Relaxed crystal structures

Sc4SnN3 (P63/mmc), relaxed in r2SCAN:
{"group": "P6_3/mmc", "cell": {"a": 3.241, "c": 24.748}, "sites": [["Sc", "4e", 0, 0, 0.1511], ["Sc", "4f", "1/3", "2/3", 0.0503], ["Sn", "2c", "1/3", "2/3", 0.25], ["N", "2a", 0, 0, 0], ["N", "4f", "1/3", "2/3", 0.6067]]}

Y4SiN3 (P63/mmc), relaxed in r2SCAN:
{"group": "P6_3/mmc", "cell": {"a": 3.486, "c": 25.508}, "sites": [["Y", "4e", 0, 0, 0.1624], ["Y", "4f", "1/3", "2/3", 0.054], ["Si", "2c", "1/3", "2/3", 0.25], ["N", "2a", 0, 0, 0], ["N", "4f", "1/3", "2/3", 0.6125]]}
